Relaxed structures from a DFT study of P on O's site in HfZrO4 (P-1)

They can include metastable forms and reference structures, such as a clean host or a free molecule. Learned potentials proposed many of the starting structures, and made any amorphous part.

A periodic cell (Hf12O47PZr12, charge +3), relaxed in HSE06:
72
Lattice="-6.0065 5.1987 -5.2178 -6.0416 -5.2094 -5.2139 -3.3502 0.0228 10.493" pbc="T T T"
O -11.02 -1.076 -8.248
O -8.478 -0.834 -7.036
Zr -10.217 0.202 -6.557
Hf -7.394 -2.435 -6.318
Hf -7.403 2.839 -6.335
O -9.075 1.715 -6.015
O -10.965 -1.296 -5.335
O -6.388 -3.892 -5.121
O -6.269 1.208 -5.111
O -11.386 1.262 -5.045
O -8.157 -1.71 -4.424
O -8.132 3.487 -4.424
Hf -9.855 -2.818 -4.12
Hf -9.847 2.414 -4.082
Zr -7.019 -0.226 -3.681
Zr -12.075 -0.204 -3.624
O -8.674 0.9 -3.358
O -10.482 -1.348 -2.686
O -5.402 -1.262 -2.732
O -5.551 -3.818 -2.536
O -5.819 1.515 -2.49
O -10.97 1.347 -2.425
O -7.681 -0.878 -1.762
O -2.55 -0.838 -1.798
O -7.463 4.333 -1.842
O -12.773 -0.868 -1.712
Zr -9.399 0.207 -1.473
Zr -4.257 0.236 -1.518
Zr -14.501 0.223 -1.408
Hf -6.446 -2.375 -1.067
Hf -6.56 2.743 -0.94
O -8.139 -3.525 -0.768
O -3.097 1.758 -0.808
O -8.248 1.734 -0.725
O -4.899 -1.268 -0.108
O -10.04 -1.304 -0.026
O -5.393 1.253 0.15
O -10.525 1.25 0.199
O -7.188 -1.751 0.837
O -12.456 -1.467 0.833
O -7.217 3.457 0.901
Hf -8.889 -2.872 1.124
P -13.411 -0.178 1.188
Hf -8.953 2.43 1.172
Zr -0.986 -0.193 1.452
Zr -6.036 -0.227 1.558
Zr -10.844 -0.204 1.669
O -2.608 0.9 1.83
O -7.774 -4.366 1.881
O -7.779 0.855 1.86
O -4.432 -1.334 2.535
O -9.471 -1.384 2.589
O -9.601 3.875 2.551
O -10.1 -3.856 2.752
O -10.044 1.351 2.794
O -4.892 1.354 2.752
O -6.694 -0.81 3.516
Zr -3.319 0.211 3.735
Zr -8.4 0.226 3.779
Hf -5.507 2.806 4.111
Hf -5.581 -2.393 4.193
O -7.382 -3.321 4.399
O -7.247 1.76 4.499
O -9.219 3.861 5.116
O -9.166 -1.257 5.177
O -4.001 -1.255 5.154
O -4.465 1.292 5.35
O -6.293 -1.832 6.172
Hf -8.142 -2.644 6.272
Hf -8.129 2.267 6.302
Zr -5.129 -0.191 6.79
O -6.868 0.902 7.046

A periodic cell (Hf12O47PZr12, charge +2, net moment 1 μB), relaxed in HSE06:
72
Lattice="-6.0065 5.1987 -5.2178 -6.0416 -5.2094 -5.2139 -3.3502 0.0228 10.493" pbc="T T T"
O -8.494 -0.782 -7.09
Zr -10.272 0.15 -6.638
Hf -7.396 -2.403 -6.316
Hf -7.411 2.826 -6.31
O -9.118 1.719 -6.07
O -10.909 -1.257 -5.282
O -6.363 -3.893 -5.115
O -6.281 1.238 -5.088
O -11.401 1.264 -5.058
O -8.131 -1.707 -4.432
O -8.133 3.472 -4.399
Hf -9.829 -2.814 -4.1
Hf -4.805 2.313 -4.096
Hf -9.845 2.411 -4.101
Zr -6.99 -0.207 -3.665
Zr -12.039 -0.199 -3.616
O -8.678 0.888 -3.381
O -10.465 -1.344 -2.66
O -5.39 -1.299 -2.703
O -5.3 3.858 -2.709
O -5.629 -3.839 -2.525
O -5.853 1.356 -2.472
O -10.961 1.355 -2.412
O -7.68 -0.887 -1.764
O -2.533 -0.828 -1.778
O -7.604 4.355 -1.796
O -12.792 -0.919 -1.748
Zr -9.353 0.248 -1.468
Zr -4.253 0.234 -1.495
Zr -14.535 0.2 -1.434
Hf -6.457 -2.381 -1.05
Hf -6.458 2.827 -1.053
O -8.165 -3.494 -0.751
O -8.159 1.764 -0.767
O -3.1 1.794 -0.827
O -4.906 -1.262 -0.095
O -10.034 -1.263 -0.018
O -10.404 1.315 0.189
O -5.365 1.279 0.156
P -13.079 -0.013 0.709
O -7.197 -1.728 0.849
O -7.167 3.507 0.834
O -12.474 -1.56 0.925
Hf -8.892 -2.864 1.147
Hf -8.87 2.473 1.139
Zr -0.906 -0.217 1.51
Zr -6.027 -0.208 1.558
Zr -10.777 -0.148 1.654
O -2.59 0.903 1.828
O -7.754 -4.338 1.898
O -7.761 0.879 1.87
O -4.45 -1.335 2.531
O -9.455 -1.392 2.619
O -9.586 3.885 2.554
O -10.112 -3.847 2.764
O -10.005 1.373 2.809
O -4.908 1.367 2.762
O -6.69 -0.797 3.532
Zr -3.329 0.226 3.731
Zr -8.382 0.268 3.817
Hf -5.508 2.803 4.145
Hf -5.565 -2.372 4.207
O -7.356 -3.33 4.446
O -7.258 1.784 4.533
O -9.151 -1.234 5.197
O -4.015 -1.224 5.165
O -9.236 3.874 5.158
O -4.477 1.316 5.378
O -6.304 -1.82 6.19
Hf -8.166 -2.638 6.31
Zr -5.149 -0.181 6.805
O -6.885 0.903 7.067

A periodic cell (Hf12O47PZr12, charge +1), relaxed in HSE06:
72
Lattice="-6.0065 5.1987 -5.2178 -6.0416 -5.2094 -5.2139 -3.3502 0.0228 10.493" pbc="T T T"
O -8.549 -0.754 -7.11
Zr -10.312 0.176 -6.646
Hf -7.416 -2.383 -6.335
Hf -7.402 2.785 -6.306
O -9.14 1.739 -6.064
O -10.926 -1.248 -5.288
O -6.403 -3.849 -5.138
O -6.267 1.259 -5.099
O -11.404 1.273 -5.037
O -8.139 -1.666 -4.443
O -8.131 3.488 -4.402
Hf -9.825 -2.798 -4.09
Hf -4.874 -2.621 -4.098
Hf -9.842 2.424 -4.104
Zr -6.976 -0.152 -3.68
Zr -12.052 -0.213 -3.61
O -8.67 0.913 -3.386
O -10.468 -1.327 -2.669
O -5.407 -1.259 -2.662
O -5.26 3.915 -2.735
O -5.731 -3.795 -2.463
O -5.821 1.403 -2.476
O -10.959 1.376 -2.408
O -12.822 -0.975 -1.788
O -7.685 -0.874 -1.78
O -2.523 -0.836 -1.759
O -7.59 4.349 -1.825
Zr -9.358 0.243 -1.478
Zr -4.247 0.241 -1.486
Zr -14.567 0.122 -1.441
Hf -6.457 2.836 -1.064
Hf -6.483 -2.353 -1.021
O -8.147 1.751 -0.767
O -3.117 1.819 -0.836
O -8.147 -3.503 -0.728
O -9.968 -1.274 -0.06
O -4.911 -1.248 -0.072
O -10.4 1.293 0.176
O -5.365 1.291 0.171
P -13.106 0.455 0.619
O -7.203 3.53 0.811
O -7.212 -1.712 0.863
O -12.196 -1.929 0.988
Hf -8.876 2.42 1.142
Hf -8.909 -2.873 1.161
Zr -10.909 -0.254 1.55
Zr -0.868 -0.2 1.485
Zr -6.024 -0.201 1.576
O -2.577 0.926 1.827
O -7.734 0.89 1.879
O -7.731 -4.294 1.957
O -4.439 -1.322 2.545
O -9.493 -1.413 2.605
O -9.592 3.847 2.554
O -10.117 -3.874 2.769
O -10.043 1.326 2.777
O -4.896 1.357 2.78
O -6.747 -0.883 3.512
Zr -3.305 0.239 3.724
Zr -8.45 0.253 3.79
Hf -5.506 -2.33 4.21
Hf -5.543 2.801 4.213
O -7.278 1.741 4.49
O -7.238 -3.487 4.608
O -4 -1.254 5.158
O -9.174 -1.221 5.176
O -9.235 3.859 5.154
O -4.427 1.249 5.369
O -6.331 -1.778 6.163
Hf -8.004 2.403 6.38
Zr -5.164 -0.195 6.807
O -6.926 0.807 7.064

A periodic cell (Hf12O47PZr12, net moment 1 μB), relaxed in HSE06:
72
Lattice="-6.0065 5.1987 -5.2178 -6.0416 -5.2094 -5.2139 -3.3502 0.0228 10.493" pbc="T T T"
O -8.493 -0.794 -7.036
Zr -10.261 0.193 -6.694
Hf -7.398 -2.407 -6.338
Hf -7.354 2.812 -6.305
O -9.105 1.745 -6.07
O -10.914 -1.258 -5.303
O -6.426 -3.86 -5.118
O -11.388 1.265 -5.058
O -6.249 1.288 -5.093
O -8.12 -1.712 -4.408
O -8.109 3.482 -4.405
Hf -4.875 -2.63 -4.175
Hf -9.821 -2.811 -4.101
Hf -9.837 2.42 -4.12
Zr -6.969 -0.16 -3.683
Zr -12.032 -0.227 -3.637
O -8.672 0.899 -3.401
O -10.45 -1.343 -2.68
O -5.399 -1.286 -2.693
O -5.31 3.834 -2.693
O -5.815 -3.801 -2.457
O -5.818 1.362 -2.478
O -10.968 1.356 -2.438
O -7.669 -0.855 -1.766
O -2.52 -0.854 -1.778
O -7.608 4.344 -1.789
O -12.742 -0.882 -1.715
Zr -9.371 0.241 -1.485
Zr -4.247 0.218 -1.507
Zr -14.449 0.232 -1.371
Hf -6.447 2.818 -1.061
Hf -6.489 -2.374 -1.042
O -3.113 1.795 -0.851
O -8.177 -3.491 -0.754
O -8.173 1.757 -0.786
O -9.948 -1.287 -0.065
O -4.906 -1.258 -0.094
O -10.45 1.265 0.154
O -5.366 1.275 0.153
O -7.174 3.464 0.848
O -7.185 -1.762 0.891
O -12.135 -2.001 0.99
P -13.189 0.362 1.054
Hf -8.909 2.422 1.123
Hf -8.898 -2.897 1.164
Zr -0.864 -0.195 1.516
Zr -10.897 -0.282 1.557
Zr -6.027 -0.199 1.564
O -7.769 0.855 1.828
O -2.606 0.88 1.815
O -7.759 -4.398 1.868
O -4.454 -1.344 2.528
O -9.472 -1.423 2.603
O -9.568 3.844 2.561
O -10.095 -3.891 2.767
O -10.042 1.328 2.768
O -4.901 1.361 2.762
O -6.679 -0.739 3.529
Zr -3.334 0.209 3.725
Zr -8.443 0.264 3.771
Hf -5.617 -2.378 4.183
Hf -5.526 2.796 4.207
O -7.474 -3.188 4.274
O -7.306 1.806 4.448
O -4.02 -1.279 5.157
O -9.204 -1.177 5.165
O -9.184 3.92 5.164
O -4.426 1.226 5.361
O -6.335 -1.812 6.137
Hf -7.986 2.395 6.379
Zr -5.13 -0.224 6.805
O -6.92 0.779 7.032

A periodic cell (Hf12O47PZr12, charge -1), relaxed in HSE06:
72
Lattice="-6.0065 5.1987 -5.2178 -6.0416 -5.2094 -5.2139 -3.3502 0.0228 10.493" pbc="T T T"
O -8.481 -0.798 -7.006
Zr -10.256 0.175 -6.717
Hf -7.379 -2.398 -6.337
Hf -7.353 2.824 -6.293
O -9.095 1.741 -6.048
O -10.92 -1.27 -5.284
O -6.411 -3.845 -5.128
O -6.234 1.306 -5.083
O -11.391 1.272 -5.049
O -8.107 -1.715 -4.398
O -8.094 3.493 -4.399
Hf -9.801 -2.815 -4.1
Hf -9.816 2.416 -4.126
Zr -6.95 -0.16 -3.678
Zr -12.031 -0.222 -3.644
O -8.657 0.899 -3.394
O -10.445 -1.344 -2.681
O -5.38 -1.304 -2.694
O -5.384 3.723 -2.619
O -5.825 1.308 -2.457
O -5.876 -3.804 -2.424
O -10.959 1.356 -2.444
O -7.662 -0.854 -1.761
O -2.525 -0.866 -1.797
O -7.611 4.345 -1.757
O -12.714 -0.845 -1.684
Zr -9.374 0.237 -1.48
Zr -4.243 0.217 -1.508
Zr -14.424 0.262 -1.356
Hf -6.486 -2.377 -1.037
Hf -6.452 2.795 -1.036
O -8.186 1.749 -0.777
O -3.1 1.792 -0.848
O -8.188 -3.467 -0.748
O -9.953 -1.273 -0.069
O -4.901 -1.256 -0.09
O -10.467 1.273 0.146
O -5.356 1.27 0.158
O -7.181 -1.76 0.906
O -7.177 3.452 0.876
O -12.087 -2.046 0.977
Hf -8.926 2.419 1.128
Hf -8.903 -2.877 1.172
P -13.262 0.389 1.218
Zr -10.973 -0.275 1.549
Zr -0.792 -0.181 1.543
Zr -6.025 -0.196 1.567
O -7.766 0.861 1.82
O -2.584 0.88 1.817
O -7.768 -4.406 1.851
O -4.454 -1.346 2.528
O -9.487 -1.401 2.59
O -9.57 3.851 2.56
O -10.09 -3.881 2.766
O -10.046 1.342 2.769
O -4.89 1.364 2.754
O -6.67 -0.711 3.523
Zr -3.311 0.21 3.719
Zr -8.452 0.275 3.758
O -7.492 -3.141 4.2
Hf -5.618 -2.367 4.167
Hf -5.516 2.794 4.202
O -7.31 1.829 4.431
O -9.208 -1.151 5.147
O -4.006 -1.28 5.154
O -9.172 3.928 5.16
O -4.414 1.22 5.353
O -6.334 -1.747 6.085
Hf -8.182 -2.589 6.29
Hf -7.966 2.422 6.383
Zr -5.116 -0.211 6.798
O -6.913 0.799 7.039

A periodic cell (Hf12O47PZr12, charge +5), relaxed in DD-RSH-CAM:
72
Lattice="-6.0065 5.1987 -5.2178 -6.0416 -5.2094 -5.2139 -3.3502 0.0228 10.493" pbc="T T T"
O -8.581 -0.813 -7.126
Zr -10.376 -0.014 -6.689
O -9.11 1.913 -6.66
Hf -7.48 -2.402 -6.347
Hf -7.178 3.022 -6.176
O -10.994 -1.323 -5.298
O -6.397 -3.917 -5.152
O -6.278 1.299 -5.192
O -11.225 1.245 -5.133
O -8.148 -1.719 -4.473
O -8.126 3.434 -4.436
Hf -5.039 -2.737 -4.226
Hf -9.844 -2.837 -4.115
Hf -9.89 2.467 -4.037
Zr -12.06 -0.24 -3.666
Zr -7 -0.171 -3.703
O -8.688 0.893 -3.477
O -10.506 -1.364 -2.732
O -5.419 -1.353 -2.724
O -5.327 3.833 -2.678
O -5.686 -3.937 -2.593
O -10.942 1.35 -2.482
O -5.81 1.324 -2.527
O -12.759 -0.87 -1.763
O -7.689 -0.905 -1.839
O -7.682 4.269 -1.824
O -2.382 -0.686 -1.675
Zr -9.373 0.158 -1.537
Zr -4.237 0.182 -1.515
Zr -14.431 0.254 -1.458
Hf -6.458 -2.38 -1.076
Hf -6.496 2.745 -1.087
O -3.163 1.803 -0.864
O -8.223 1.709 -0.785
O -8.089 -3.573 -0.735
O -10.001 -1.363 -0.141
O -4.881 -1.289 -0.103
O -10.515 1.171 0.109
O -5.408 1.234 0.144
O -12.351 -1.77 0.841
O -7.192 -1.687 0.785
O -7.251 3.511 0.788
Hf -8.905 2.439 1.046
Hf -8.858 -2.847 1.087
Zr -11.044 -0.443 1.416
Zr -6.063 -0.18 1.546
Zr -0.952 -0.223 1.573
O -7.886 0.872 1.92
O -2.616 0.893 1.861
O -7.657 -4.231 1.956
P -11.998 1.767 2.354
O -9.589 -1.33 2.519
O -4.522 -1.344 2.541
O -10.427 1.589 2.603
O -9.473 3.907 2.61
O -10.032 -3.833 2.736
O -4.938 1.311 2.758
O -6.775 -0.93 3.591
Zr -3.353 0.216 3.744
Zr -8.382 0.174 3.784
Hf -5.551 -2.51 4.133
Hf -5.577 2.773 4.123
O -7.297 1.726 4.474
O -7.277 -3.474 4.698
O -4.198 -1.325 5.219
O -9.211 -1.249 5.152
O -9.054 4.028 5.265
O -4.401 1.253 5.363
Hf -8.023 2.34 6.367
O -6.245 -2.157 6.718
Zr -5.042 -0.09 6.895
O -6.873 0.75 7.008

A periodic cell (Hf12O47PZr12, charge +4, net moment 1 μB), relaxed in DD-RSH-CAM:
72
Lattice="-6.0065 5.1987 -5.2178 -6.0416 -5.2094 -5.2139 -3.3502 0.0228 10.493" pbc="T T T"
O -8.619 -0.781 -7.121
O -9.077 1.907 -6.777
Zr -10.436 -0.006 -6.691
Hf -7.493 -2.373 -6.361
O -10.998 -1.322 -5.297
O -6.448 -3.943 -5.166
O -11.21 1.248 -5.129
O -6.254 1.306 -5.119
O -8.132 -1.734 -4.455
O -8.134 3.374 -4.494
Hf -5.133 -2.76 -4.222
Hf -9.843 -2.841 -4.101
Hf -9.891 2.467 -4.02
Zr -6.988 -0.158 -3.693
Zr -12.07 -0.246 -3.648
O -8.694 0.887 -3.464
O -10.507 -1.357 -2.72
O -5.416 -1.36 -2.724
O -5.344 3.839 -2.693
O -5.813 -3.947 -2.564
O -5.8 1.321 -2.498
O -10.96 1.361 -2.449
O -12.773 -0.871 -1.762
O -7.689 -0.903 -1.831
O -7.7 4.229 -1.845
O -2.384 -0.714 -1.701
Zr -14.455 0.248 -1.453
Zr -9.373 0.178 -1.521
Zr -4.219 0.181 -1.508
Hf -6.47 -2.377 -1.075
Hf -6.508 2.729 -1.063
O -3.159 1.812 -0.862
O -8.205 1.685 -0.757
O -8.1 -3.576 -0.731
O -9.982 -1.328 -0.126
O -4.869 -1.303 -0.106
O -10.491 1.21 0.136
O -5.378 1.233 0.156
O -7.179 -1.708 0.791
O -7.249 3.511 0.801
O -12.332 -1.708 0.859
Hf -8.862 -2.836 1.101
Hf -8.912 2.398 1.113
Zr -10.979 -0.367 1.477
Zr -0.998 -0.28 1.534
Zr -6.045 -0.193 1.567
O -2.643 0.851 1.831
O -7.741 0.877 1.883
O -7.67 -4.239 1.954
P -12.276 1.769 2.173
O -9.571 -1.351 2.531
O -4.5 -1.35 2.559
O -9.489 3.917 2.577
O -10.04 -3.83 2.743
O -10.025 1.433 2.749
O -4.913 1.325 2.783
O -6.784 -0.926 3.565
Zr -8.439 0.25 3.759
Zr -3.355 0.209 3.755
Hf -5.581 -2.464 4.166
Hf -5.563 2.799 4.153
Hf -10.514 2.949 4.207
O -7.285 1.748 4.488
O -7.318 -3.484 4.709
O -9.234 -1.217 5.129
O -4.165 -1.291 5.197
O -9.077 4.001 5.227
O -4.408 1.281 5.378
Hf -8.002 2.367 6.374
O -6.19 -2.091 6.586
Zr -5.045 -0.09 6.882
O -6.861 0.782 7.026

A periodic cell (Hf12O47PZr12, charge +3), relaxed in DD-RSH-CAM:
72
Lattice="-6.0065 5.1987 -5.2178 -6.0416 -5.2094 -5.2139 -3.3502 0.0228 10.493" pbc="T T T"
O -11.026 -1.062 -8.264
O -8.491 -0.853 -7.056
Zr -10.214 0.199 -6.553
Hf -7.396 -2.438 -6.318
Hf -7.405 2.838 -6.337
O -9.057 1.689 -5.991
O -10.973 -1.3 -5.343
O -6.384 -3.888 -5.113
O -6.254 1.205 -5.102
O -11.372 1.263 -5.036
O -8.153 3.513 -4.45
O -8.172 -1.686 -4.447
Hf -9.85 -2.819 -4.118
Hf -9.845 2.414 -4.08
Zr -7.028 -0.226 -3.685
Zr -12.082 -0.202 -3.622
O -8.656 0.926 -3.332
O -10.498 -1.345 -2.694
O -5.418 -1.251 -2.742
O -5.534 -3.808 -2.522
O -5.797 1.519 -2.481
O -10.957 1.344 -2.417
O -7.471 4.312 -1.867
O -7.703 -0.901 -1.789
O -2.566 -0.862 -1.823
O -12.787 -0.889 -1.73
Zr -9.397 0.21 -1.472
Zr -4.252 0.235 -1.517
Zr -14.495 0.225 -1.404
Hf -6.453 -2.371 -1.07
Hf -6.559 2.74 -0.938
O -3.082 1.731 -0.784
O -8.126 -3.547 -0.744
O -8.229 1.707 -0.7
O -4.913 -1.271 -0.118
O -10.057 -1.304 -0.031
O -10.51 1.256 0.208
O -5.383 1.256 0.16
O -7.204 -1.727 0.815
O -12.466 -1.456 0.824
O -7.233 3.483 0.878
Hf -8.886 -2.872 1.126
P -13.413 -0.19 1.19
Hf -8.95 2.428 1.174
Zr -0.997 -0.195 1.444
Zr -6.04 -0.227 1.556
Zr -10.846 -0.206 1.667
O -7.757 -4.342 1.906
O -7.756 0.882 1.887
O -2.591 0.919 1.854
O -4.445 -1.33 2.526
O -9.617 3.873 2.543
O -9.48 -1.38 2.583
O -10.086 -3.862 2.76
O -10.036 1.342 2.799
O -4.876 1.353 2.762
O -6.711 -0.83 3.49
Zr -3.313 0.211 3.737
Zr -8.398 0.224 3.775
Hf -5.509 2.804 4.108
Hf -5.586 -2.39 4.192
O -7.371 -3.337 4.422
O -7.232 1.737 4.522
O -4.009 -1.257 5.146
O -9.231 3.859 5.112
O -9.178 -1.261 5.169
O -4.451 1.292 5.357
O -6.311 -1.798 6.143
Hf -8.148 -2.637 6.269
Hf -8.121 2.263 6.305
Zr -5.131 -0.19 6.791
O -6.853 0.921 7.071

A periodic cell (Hf12O47PZr12, charge +2, net moment 1 μB), relaxed in DD-RSH-CAM:
72
Lattice="-6.0065 5.1987 -5.2178 -6.0416 -5.2094 -5.2139 -3.3502 0.0228 10.493" pbc="T T T"
O -8.505 -0.797 -7.108
Zr -10.268 0.146 -6.63
Hf -7.398 -2.405 -6.316
Hf -7.412 2.827 -6.309
O -9.101 1.696 -6.047
O -10.92 -1.261 -5.29
O -6.355 -3.889 -5.108
O -6.268 1.237 -5.079
O -11.388 1.264 -5.049
O -8.146 -1.683 -4.455
O -8.148 3.495 -4.423
Hf -9.823 -2.815 -4.098
Hf -4.801 2.308 -4.091
Hf -9.843 2.412 -4.098
Zr -6.998 -0.206 -3.665
Zr -12.044 -0.2 -3.614
O -8.662 0.913 -3.354
O -10.48 -1.341 -2.668
O -5.408 -1.294 -2.712
O -5.316 3.859 -2.715
O -5.607 -3.838 -2.516
O -5.838 1.352 -2.463
O -10.949 1.352 -2.402
O -12.807 -0.941 -1.769
O -7.699 -0.907 -1.787
O -2.549 -0.852 -1.803
O -7.622 4.331 -1.821
Zr -4.247 0.233 -1.493
Zr -9.351 0.251 -1.464
Zr -14.529 0.2 -1.434
Hf -6.462 -2.381 -1.052
Hf -6.462 2.828 -1.055
O -3.083 1.769 -0.803
O -8.15 -3.516 -0.729
O -8.144 1.741 -0.744
O -4.918 -1.265 -0.104
O -10.052 -1.262 -0.022
O -10.393 1.319 0.199
O -5.351 1.28 0.164
P -13.072 -0.024 0.709
O -7.21 -1.706 0.827
O -7.184 3.534 0.81
O -12.484 -1.553 0.911
Hf -8.889 -2.863 1.148
Hf -8.867 2.474 1.139
Zr -0.912 -0.22 1.507
Zr -6.031 -0.207 1.555
Zr -10.773 -0.149 1.658
O -7.739 -4.318 1.921
O -7.739 0.908 1.895
O -2.571 0.925 1.852
O -4.464 -1.33 2.52
O -9.6 3.887 2.548
O -9.464 -1.391 2.614
O -10.098 -3.851 2.77
O -9.997 1.366 2.815
O -4.89 1.364 2.771
O -6.706 -0.813 3.506
Zr -3.321 0.226 3.732
Zr -8.379 0.269 3.813
Hf -5.511 2.799 4.141
Hf -5.571 -2.367 4.204
O -7.351 -3.337 4.462
O -7.245 1.761 4.555
O -9.163 -1.234 5.19
O -4.024 -1.224 5.157
O -9.246 3.873 5.154
O -4.464 1.319 5.384
O -6.321 -1.786 6.16
Hf -8.173 -2.628 6.303
Zr -5.151 -0.179 6.804
O -6.871 0.922 7.093

A periodic cell (Hf12O47PZr12, charge +1), relaxed in DD-RSH-CAM:
72
Lattice="-6.0065 5.1987 -5.2178 -6.0416 -5.2094 -5.2139 -3.3502 0.0228 10.493" pbc="T T T"
O -8.566 -0.764 -7.132
Zr -10.311 0.172 -6.637
Hf -7.417 -2.381 -6.336
Hf -7.405 2.781 -6.303
O -9.124 1.713 -6.038
O -10.939 -1.252 -5.296
O -6.396 -3.837 -5.129
O -6.253 1.263 -5.088
O -11.392 1.273 -5.026
O -8.154 -1.643 -4.465
O -8.146 3.51 -4.424
Hf -9.82 -2.798 -4.086
Hf -4.882 -2.605 -4.102
Hf -9.841 2.424 -4.101
Zr -6.983 -0.15 -3.681
Zr -12.056 -0.215 -3.609
O -8.651 0.938 -3.359
O -10.484 -1.321 -2.677
O -5.422 -1.249 -2.672
O -5.279 3.919 -2.737
O -5.709 -3.791 -2.454
O -5.806 1.4 -2.466
O -10.945 1.373 -2.397
O -12.836 -0.991 -1.803
O -7.703 -0.893 -1.803
O -2.541 -0.866 -1.786
O -7.608 4.327 -1.847
Zr -9.355 0.245 -1.472
Zr -4.243 0.241 -1.485
Zr -14.563 0.114 -1.437
Hf -6.462 2.835 -1.065
Hf -6.49 -2.352 -1.025
O -3.099 1.794 -0.813
O -8.133 -3.527 -0.703
O -8.13 1.728 -0.743
O -9.982 -1.272 -0.067
O -4.923 -1.252 -0.081
O -10.388 1.291 0.184
O -5.35 1.292 0.18
P -13.104 0.465 0.597
O -7.223 -1.694 0.841
O -7.217 3.552 0.793
O -12.196 -1.927 0.97
Hf -8.872 2.415 1.143
Hf -8.907 -2.871 1.163
Zr -10.899 -0.266 1.548
Zr -0.874 -0.201 1.485
Zr -6.03 -0.199 1.573
O -7.714 0.913 1.901
O -2.559 0.948 1.851
O -7.72 -4.281 1.979
O -4.454 -1.317 2.535
O -9.504 -1.419 2.6
O -9.602 3.85 2.552
O -10.102 -3.887 2.776
O -10.033 1.32 2.783
O -4.88 1.355 2.788
O -6.758 -0.895 3.486
Zr -3.301 0.24 3.725
Zr -8.45 0.253 3.784
Hf -5.509 -2.322 4.205
Hf -5.547 2.797 4.214
O -7.27 1.719 4.509
O -7.233 -3.493 4.616
O -4.007 -1.257 5.152
O -9.185 -1.217 5.167
O -9.248 3.863 5.151
O -4.411 1.247 5.377
O -6.349 -1.747 6.128
Hf -7.997 2.402 6.384
Zr -5.17 -0.196 6.807
O -6.907 0.831 7.093

A periodic cell (Hf12O47PZr12, net moment 1 μB), relaxed in DD-RSH-CAM:
72
Lattice="-6.0065 5.1987 -5.2178 -6.0416 -5.2094 -5.2139 -3.3502 0.0228 10.493" pbc="T T T"
O -8.509 -0.812 -7.057
Zr -10.259 0.185 -6.68
Hf -7.401 -2.405 -6.338
Hf -7.358 2.812 -6.304
O -9.092 1.72 -6.05
O -10.927 -1.262 -5.309
O -6.418 -3.847 -5.108
O -6.24 1.292 -5.085
O -11.375 1.266 -5.047
O -8.134 -1.689 -4.429
O -8.121 3.503 -4.427
Hf -4.88 -2.611 -4.181
Hf -9.815 -2.812 -4.099
Hf -9.833 2.42 -4.119
Zr -6.976 -0.159 -3.686
Zr -12.039 -0.226 -3.635
O -8.655 0.923 -3.376
O -10.466 -1.338 -2.689
O -5.414 -1.277 -2.702
O -5.326 3.838 -2.7
O -5.805 1.36 -2.467
O -5.791 -3.801 -2.445
O -10.955 1.354 -2.427
O -7.685 -0.874 -1.79
O -2.536 -0.879 -1.801
O -7.623 4.321 -1.813
O -12.757 -0.902 -1.73
Zr -9.366 0.242 -1.482
Zr -4.241 0.218 -1.506
Zr -14.447 0.232 -1.372
Hf -6.454 2.817 -1.06
Hf -6.495 -2.374 -1.045
O -8.159 1.735 -0.766
O -3.098 1.773 -0.827
O -8.162 -3.514 -0.733
O -9.962 -1.285 -0.073
O -4.917 -1.262 -0.104
O -10.436 1.263 0.163
O -5.353 1.277 0.163
O -7.187 3.488 0.828
O -7.196 -1.742 0.869
O -12.139 -1.994 0.97
P -13.181 0.373 1.054
Hf -8.904 2.419 1.122
Hf -8.893 -2.897 1.166
Zr -0.873 -0.194 1.514
Zr -10.89 -0.292 1.556
Zr -6.034 -0.198 1.561
O -7.751 0.879 1.85
O -2.59 0.903 1.839
O -7.745 -4.378 1.89
O -4.466 -1.339 2.516
O -9.484 -1.426 2.595
O -9.588 3.836 2.551
O -10.082 -3.898 2.776
O -10.032 1.319 2.775
O -4.885 1.356 2.771
O -6.694 -0.759 3.501
Zr -3.327 0.209 3.726
Zr -8.441 0.263 3.767
Hf -5.619 -2.369 4.18
Hf -5.53 2.792 4.207
O -7.465 -3.203 4.295
O -7.296 1.781 4.466
O -4.028 -1.282 5.149
O -9.215 -1.175 5.157
O -9.195 3.925 5.158
O -4.41 1.225 5.368
O -6.348 -1.778 6.111
Hf -7.982 2.389 6.382
Zr -5.132 -0.223 6.805
O -6.902 0.802 7.061
